Relaxed structures: P63/mmc Be(0001) on P6/mmm HfB2(0001)

13 cells of Be(0001) on 7 of HfB2(0001), with [2-750] along [5-4-10]; the film is strained by +1.7% and +1.7% in the plane and +0.0% along its normal. The learned potential PET-MAD placed the film on the substrate, for up to three pairs of terminations. DFT then relaxed up to 6 Å on each side of the interface, with the rest of the substrate held and the rest of the film rigid, and the same atoms of each slab alone.

The interface (B56Be78Hf28), relaxed in r2SCAN+rVV10:
162
Lattice="-1.5664 8.1392 0 -6.2656 -5.4261 0 0 0 38.4" pbc="T T F"
B -6.262 -3.62 7.596
B -6.264 -1.812 7.595
B -3.131 -1.812 7.595
B -4.695 -0.907 7.596
B -1.563 -0.907 7.596
B -4.698 0.901 7.595
B -1.565 0.901 7.595
B -6.262 1.806 7.596
B -3.129 1.806 7.596
B -6.264 3.614 7.595
B -3.131 3.614 7.595
B -4.695 4.519 7.596
B -1.563 4.519 7.596
B -1.565 6.327 7.595
Hf -4.7 -2.715 9.199
Hf -6.266 -0.002 9.199
Hf -3.133 -0.002 9.199
Hf -4.7 2.711 9.199
Hf -1.567 2.711 9.199
Hf -3.133 5.424 9.199
Hf -1.567 8.137 9.199
B -6.265 -3.62 10.947
B -6.265 -1.811 10.947
B -3.132 -1.81 10.947
B -4.699 -0.906 10.947
B -1.566 -0.906 10.947
B -4.699 0.902 10.947
B -1.566 0.902 10.947
B -6.265 1.806 10.947
B -3.133 1.806 10.947
B -6.265 3.616 10.947
B -3.132 3.616 10.947
B -4.699 4.52 10.947
B -1.566 4.52 10.947
B -1.566 6.329 10.947
Hf -4.699 -2.713 12.668
Hf -6.265 0 12.668
Hf -3.133 0 12.668
Hf 0 0 12.668
Hf -4.699 2.713 12.668
Hf -1.566 2.713 12.668
Hf -3.133 5.426 12.668
B -6.265 -3.617 14.406
B -6.265 -1.809 14.406
B -3.133 -1.809 14.406
B -4.699 -0.904 14.406
B -1.566 -0.904 14.406
B -4.699 0.904 14.406
B -1.566 0.904 14.406
B -6.265 1.809 14.406
B -3.133 1.809 14.406
B -6.265 3.617 14.406
B -3.133 3.617 14.406
B -4.699 4.522 14.406
B -1.566 4.522 14.406
B -1.566 6.33 14.406
Hf -4.703 -2.715 16.136
Hf -6.266 0.003 16.138
Hf -3.132 -0.002 16.137
Hf -4.701 2.712 16.135
Hf -1.563 2.708 16.135
Hf -3.128 5.429 16.135
Hf -1.566 8.138 16.139
B -6.259 -3.628 17.883
B -6.265 -1.812 17.864
B -3.132 -1.807 17.858
B -4.7 -0.904 17.873
B -1.559 -0.896 17.887
B -4.701 0.903 17.868
B -1.556 0.898 17.892
B -6.274 1.808 17.892
B -3.13 1.804 17.86
B -6.272 3.607 17.886
B -3.132 3.615 17.863
B -4.7 4.521 17.857
B -1.563 4.524 17.862
B -1.568 6.338 17.886
Hf -4.683 -2.716 19.54
Hf -4.685 2.71 19.54
Hf -1.564 2.719 19.533
Hf -3.147 5.425 19.526
Hf -6.274 -0.016 19.568
Hf -3.141 0.005 19.561
Hf -7.826 2.71 19.722
Be -3.19 2.206 21.745
Be -1.897 4.182 21.748
Be -4.219 4.306 21.746
Be -3.513 -1.684 21.799
Be -5.888 -1.565 21.805
Be -4.615 0.401 21.811
Be -4.902 -3.739 21.922
Be -2.137 0.216 21.942
Be -0.827 1.952 21.904
Be -5.628 2.397 21.923
Be -2.824 6.348 21.92
Be -6.94 0.643 21.965
Be -7.789 2.665 22.227
Be -2.014 2.809 23.644
Be -3.684 -3.018 23.677
Be -5.974 -2.835 23.712
Be -2.373 -1.14 23.72
Be -4.661 -0.944 23.694
Be -6.952 -0.755 23.691
Be -3.354 0.941 23.685
Be -5.638 1.143 23.733
Be -4.299 3.026 23.656
Be -2.977 4.902 23.651
Be -1.065 0.744 23.793
Be -6.561 3.238 23.794
Be -1.666 6.758 23.797
Be -4.908 -3.582 25.515
Be -3.593 -1.723 25.507
Be -5.882 -1.507 25.503
Be -2.275 0.166 25.515
Be -4.551 0.37 25.507
Be -6.835 0.564 25.516
Be -0.947 2.064 25.508
Be -3.221 2.26 25.494
Be -5.492 2.46 25.514
Be -7.802 2.67 25.537
Be -1.907 4.122 25.492
Be -4.183 4.33 25.496
Be -2.872 6.192 25.514
Be -3.702 -3.036 27.299
Be -5.991 -2.828 27.299
Be -2.377 -1.158 27.299
Be -4.666 -0.949 27.299
Be -6.955 -0.741 27.299
Be -1.051 0.72 27.299
Be -3.341 0.929 27.299
Be -5.63 1.138 27.299
Be -2.015 2.807 27.299
Be -4.305 3.016 27.299
Be -6.594 3.225 27.299
Be -2.979 4.894 27.299
Be -1.654 6.772 27.299
Be -4.91 -3.591 29.083
Be -3.584 -1.713 29.083
Be -5.874 -1.504 29.083
Be -2.259 0.166 29.083
Be -4.548 0.374 29.083
Be -6.838 0.583 29.083
Be -0.934 2.044 29.083
Be -3.223 2.253 29.083
Be -5.512 2.461 29.083
Be -7.802 2.67 29.083
Be -1.897 4.131 29.083
Be -4.187 4.34 29.083
Be -2.861 6.218 29.083
Be -3.706 -3.036 30.906
Be -5.995 -2.827 30.906
Be -2.38 -1.157 30.906
Be -4.67 -0.949 30.906
Be -6.959 -0.74 30.906
Be -1.055 0.721 30.906
Be -3.344 0.93 30.906
Be -5.634 1.138 30.906
Be -2.019 2.808 30.906
Be -4.308 3.016 30.906
Be -6.598 3.225 30.906
Be -2.983 4.895 30.906
Be -1.657 6.773 30.906

The strained slab of P63/mmc Be(0001) alone (Be78), relaxed in r2SCAN+rVV10:
78
Lattice="-1.5664 8.1392 0 -6.2656 -5.4261 0 0 0 22.4" pbc="T T F"
Be -4.9 -3.589 6.683
Be -3.574 -1.71 6.683
Be -5.864 -1.502 6.683
Be -2.249 0.168 6.683
Be -4.538 0.377 6.683
Be -6.828 0.585 6.683
Be -0.924 2.046 6.683
Be -3.213 2.255 6.683
Be -5.502 2.464 6.683
Be -7.792 2.672 6.683
Be -1.888 4.133 6.683
Be -4.177 4.342 6.683
Be -2.851 6.22 6.683
Be -3.693 -3.046 8.504
Be -5.982 -2.837 8.504
Be -2.368 -1.167 8.504
Be -4.657 -0.959 8.504
Be -6.946 -0.75 8.504
Be -1.042 0.711 8.504
Be -3.331 0.919 8.504
Be -5.621 1.128 8.504
Be -2.006 2.798 8.504
Be -4.295 3.007 8.504
Be -6.585 3.215 8.504
Be -2.97 4.885 8.504
Be -1.644 6.763 8.504
Be -4.906 -3.598 10.293
Be -3.581 -1.719 10.293
Be -5.87 -1.511 10.293
Be -2.255 0.159 10.293
Be -4.544 0.367 10.293
Be -6.834 0.576 10.293
Be -0.93 2.037 10.293
Be -3.219 2.246 10.293
Be -5.508 2.454 10.293
Be -7.798 2.663 10.293
Be -1.894 4.124 10.293
Be -4.183 4.333 10.293
Be -2.858 6.211 10.293
Be -3.697 -3.05 12.088
Be -5.987 -2.841 12.088
Be -2.372 -1.172 12.088
Be -4.661 -0.963 12.088
Be -6.951 -0.754 12.088
Be -1.047 0.707 12.088
Be -3.336 0.915 12.088
Be -5.625 1.124 12.088
Be -2.01 2.794 12.088
Be -4.3 3.002 12.088
Be -6.589 3.211 12.088
Be -2.974 4.881 12.088
Be -1.649 6.759 12.088
Be -4.905 -3.604 13.872
Be -3.58 -1.726 13.872
Be -5.869 -1.518 13.872
Be -2.254 0.152 13.872
Be -4.543 0.361 13.872
Be -6.833 0.569 13.872
Be -0.929 2.03 13.872
Be -3.218 2.239 13.872
Be -5.507 2.448 13.872
Be -7.797 2.656 13.872
Be -1.893 4.117 13.872
Be -4.182 4.326 13.872
Be -2.857 6.204 13.872
Be -3.701 -3.049 15.695
Be -5.99 -2.841 15.695
Be -2.376 -1.171 15.695
Be -4.665 -0.962 15.695
Be -6.954 -0.754 15.695
Be -1.05 0.707 15.695
Be -3.339 0.916 15.695
Be -5.629 1.125 15.695
Be -2.014 2.794 15.695
Be -4.303 3.003 15.695
Be -6.593 3.212 15.695
Be -2.978 4.881 15.695
Be -1.653 6.759 15.695

The interface (B56Be78Hf28), relaxed in r2SCAN+rVV10:
162
Lattice="-1.5664 8.1392 0 -6.2656 -5.4261 0 0 0 35.84" pbc="T T F"
Hf -4.701 -2.712 6.567
Hf -6.267 0.001 6.567
Hf -3.134 0.001 6.567
Hf -0.002 0.001 6.567
Hf -4.701 2.714 6.567
Hf -1.568 2.714 6.567
Hf -3.134 5.427 6.567
B -6.268 -3.619 8.282
B -6.268 -1.81 8.282
B -3.135 -1.81 8.282
B -4.702 -0.906 8.282
B -1.569 -0.906 8.282
B -4.702 0.903 8.282
B -1.569 0.903 8.282
B -6.268 1.807 8.282
B -3.135 1.807 8.282
B -6.268 3.616 8.282
B -3.135 3.616 8.282
B -4.702 4.52 8.282
B -1.569 4.52 8.282
B -1.569 6.329 8.282
Hf -4.701 -2.713 9.989
Hf -6.267 0 9.989
Hf -3.134 0 9.989
Hf -0.001 0 9.989
Hf -4.701 2.713 9.989
Hf -1.568 2.713 9.989
Hf -3.134 5.426 9.989
B -6.265 -3.617 11.722
B -6.265 -1.809 11.722
B -3.133 -1.809 11.722
B -4.699 -0.904 11.722
B -1.566 -0.904 11.722
B -4.699 0.904 11.722
B -1.566 0.904 11.722
B -6.265 1.809 11.722
B -3.133 1.809 11.722
B -6.265 3.617 11.722
B -3.133 3.617 11.722
B -4.699 4.522 11.722
B -1.566 4.522 11.722
B -1.566 6.33 11.722
Hf -4.699 -2.713 13.46
Hf -6.265 0 13.46
Hf -3.133 0 13.46
Hf 0 0 13.46
Hf -4.699 2.713 13.46
Hf -1.566 2.713 13.46
Hf -3.133 5.426 13.46
B -6.265 -3.619 15.18
B -6.263 -1.812 15.185
B -3.132 -1.81 15.185
B -4.701 -0.905 15.177
B -1.567 -0.905 15.175
B -4.704 0.9 15.178
B -1.563 0.9 15.175
B -6.262 1.807 15.174
B -3.132 1.809 15.191
B -6.264 3.613 15.183
B -3.131 3.616 15.168
B -4.696 4.521 15.187
B -1.567 4.518 15.182
B -1.567 6.328 15.191
Hf -4.699 -2.714 16.917
Hf -6.255 -0.002 16.896
Hf -3.13 -0.01 16.894
Hf -0.006 -0.002 16.886
Hf -4.7 2.711 16.889
Hf -1.561 2.712 16.887
Hf -3.136 5.415 16.897
B -3.126 3.6 18.527
B -6.281 -3.597 18.647
B -4.671 -0.904 18.649
B -1.576 -0.909 18.573
B -4.708 0.897 18.62
B -1.56 0.889 18.605
B -6.254 1.808 18.563
B -6.241 -1.8 18.662
B -3.125 -1.837 18.691
B -6.291 3.615 18.691
B -4.693 4.493 18.702
B -1.568 4.488 18.671
B -3.134 1.814 18.78
B -1.566 6.336 18.758
Be -4.723 -2.522 20.206
Be -6.002 -4.447 20.432
Be -1.034 -0.894 20.444
Be -3.373 -0.739 20.394
Be -5.631 -0.456 20.385
Be -6.666 1.605 20.445
Be -0.705 3.133 20.42
Be -3.019 3.298 20.434
Be -4.021 5.396 20.439
Be -2.059 1.2 20.474
Be -4.319 1.427 20.468
Be -5.34 3.53 20.454
Be -1.687 5.23 20.492
Be -4.826 -3.821 22.17
Be -3.52 -2.014 22.177
Be -5.737 -1.78 22.163
Be -2.176 -0.134 22.173
Be -4.417 0.065 22.182
Be -6.691 0.279 22.161
Be -0.812 1.799 22.178
Be -3.114 1.989 22.209
Be -5.413 2.194 22.18
Be -7.705 2.41 22.155
Be -1.79 3.857 22.195
Be -4.112 4.069 22.198
Be -2.806 5.927 22.169
Be -4.698 -2.549 23.935
Be -1.075 -0.878 23.949
Be -3.362 -0.675 23.947
Be -5.668 -0.453 23.949
Be -6.017 -4.43 23.951
Be -2.039 1.209 23.957
Be -4.335 1.416 23.952
Be -6.632 1.624 23.95
Be -0.725 3.099 23.955
Be -3.017 3.31 23.954
Be -5.304 3.502 23.954
Be -1.684 5.186 23.957
Be -3.974 5.381 23.956
Be -4.811 -3.871 25.733
Be -3.486 -1.993 25.733
Be -5.775 -1.784 25.733
Be -2.16 -0.115 25.733
Be -4.45 0.094 25.733
Be -6.739 0.303 25.733
Be -0.835 1.764 25.733
Be -3.124 1.972 25.733
Be -5.413 2.181 25.733
Be -7.703 2.39 25.733
Be -1.799 3.85 25.733
Be -4.088 4.059 25.733
Be -2.763 5.937 25.733
Be -6.019 -4.426 27.517
Be -4.693 -2.548 27.517
Be -1.078 -0.878 27.517
Be -3.368 -0.669 27.517
Be -5.657 -0.461 27.517
Be -2.042 1.209 27.517
Be -4.332 1.418 27.517
Be -6.621 1.626 27.517
Be -0.717 3.087 27.517
Be -3.006 3.296 27.517
Be -5.296 3.505 27.517
Be -1.681 5.174 27.517
Be -3.97 5.383 27.517
Be -4.815 -3.871 29.34
Be -3.489 -1.992 29.34
Be -5.779 -1.784 29.34
Be -2.164 -0.114 29.34
Be -4.453 0.095 29.34
Be -6.742 0.303 29.34
Be -0.838 1.764 29.34
Be -3.128 1.973 29.34
Be -5.417 2.181 29.34
Be -7.706 2.39 29.34
Be -1.802 3.851 29.34
Be -4.092 4.06 29.34
Be -2.766 5.938 29.34
